NaPVO4 (I-4)

This crystal was derived from NaBTiO4 (I-4; itself a constructed crystal) by replacing Ti by V, then replacing B by P.

Method
r2SCAN: meta-GGA DFT (our DFT code), gave the structure
PBEsol: plane-wave DFT (our DFT code), relaxed for itself

Computing times, on virtual CPUs of a shared AMD EPYC server
Method | k-points | One run
r2SCAN (our DFT code) | 10×10×10 | 3 min on 1 CPU
PBEsol (our DFT code) | 10×10×10 | 94 s on 1 CPU
OFR2 (VASP) | 10×10×10 | not given
r2SCAN+D3(BJ) (our DFT code) | 10×10×10 | 1.8 min on 1 CPU
HSE06 (VASP) | 6×6×6 | not given
PBEsol+DMFT (w2dynamics) | 8×8×8 | not given
One run is the wall time to compute the 7-atom cell from scratch, at fixed geometry with those k-points, plus any analysis of its bands, orbitals and charges, which differs between methods. DMFT's k-points and times are for primitive cells, which can have fewer atoms, and one run covers its bands and all the iterations of its loop.

The cell's proportions changed by 24% as it relaxed. The formation energy's elemental references include orthorhombic P. The density of states is a broadened average over interpolated bands, and can be 20% or more from the value at the Fermi level itself. Bulk NaPVO4 was computed with parallel spins. At its relaxed geometry under PBEsol, the lower of two antiparallel starts ends about 15 meV per magnetic atom higher, and no other order was tried. A review of the runs doubts the band gap and density of states from r2SCAN (our DFT code), r2SCAN+D3(BJ) (our DFT code) and HSE06 (VASP), as the run may have ended in a false, metastable or unconverged electronic or spin state.

Structure
The crystal is tetragonal (I-4). Its primitive cell in JSON:
{"lattice_angstrom": [[-2.7147, 2.7147, 3.3384], [2.7147, -2.7147, 3.3384], [2.7147, 2.7147, -3.3384]], "species": ["P", "O", "O", "O", "O", "Na", "V"], "fractional": [[0.25, 0.75, 0.5], [0.2364, 0.6948, 0.1704], [0.3052, 0.4756, 0.5416], [0.5244, 0.066, 0.8296], [0.934, 0.7636, 0.4584], [0.0, 0.0, 0.0], [0.5, 0.5, 0.0]]}

Properties
Method | Formation energy (eV/atom) | Spin moment per atom (μB) | Volume per atom (Å³) | Density of states at E_F (states/eV per atom)
r2SCAN | −2.224 | 0.43 | 14.06 | 0.73
PBEsol | −1.985 | 0.43 | 13.99 | 0.71

It has no band gap in r2SCAN, and the states at the Fermi level are mainly V d. The hybrid HSE06 in our DFT code has no result, as its electronic state failed the program's own checks. The machine-learned potential MACE-MPA-0 has no result, as it relaxes the crystal to another structure. Dynamical mean-field theory (PBEsol+DMFT in w2dynamics; U = 5.8 eV and J = 0.64 eV on V d; a static U of 8 eV on O p and 2 eV on P p) describes the paramagnet at 600 K. Such results depend on U and J, and a gap is typically 0.6 eV off. The paramagnet is an insulator, whose states are 88% V d just below the gap and 88% just above. It has a gap of about 2.8 eV and unscreened d moments of up to 2.9 μB.

Stability
At 0 K, r2SCAN finds it unstable, with imaginary vibration at the zone centre (down to 1210i cm⁻¹).